Relaxed crystal structures

YSn2 (I41/amd), relaxed in PBEsol:
{"group": "I4_1/amd", "origin": 1, "cell": {"a": 4.391, "c": 31.464}, "sites": [["Y", "8e", 0, 0, 0.0729], ["Sn", "8e", 0, 0, 0.2499], ["Sn", "8e", 0, 0, 0.4077]]}

Y2Mg3Pd (P4/mmm), relaxed in PBEsol:
{"group": "P4/mmm", "cell": {"a": 3.449, "c": 11.894}, "sites": [["Pd", "1a", 0, 0, 0], ["Y", "2h", 0.5, 0.5, 0.1421], ["Mg", "2g", 0, 0, 0.3395], ["Mg", "1d", 0.5, 0.5, 0.5]]}

Y3Mg4Ru2 (I4/mmm), relaxed in PBEsol:
{"group": "I4/mmm", "cell": {"a": 3.358, "c": 35.374}, "sites": [["Y", "2a", 0, 0, 0], ["Ru", "4e", 0, 0, 0.4508], ["Y", "4e", 0, 0, 0.0942], ["Mg", "4e", 0, 0, 0.335], ["Mg", "4e", 0, 0, 0.2218]]}
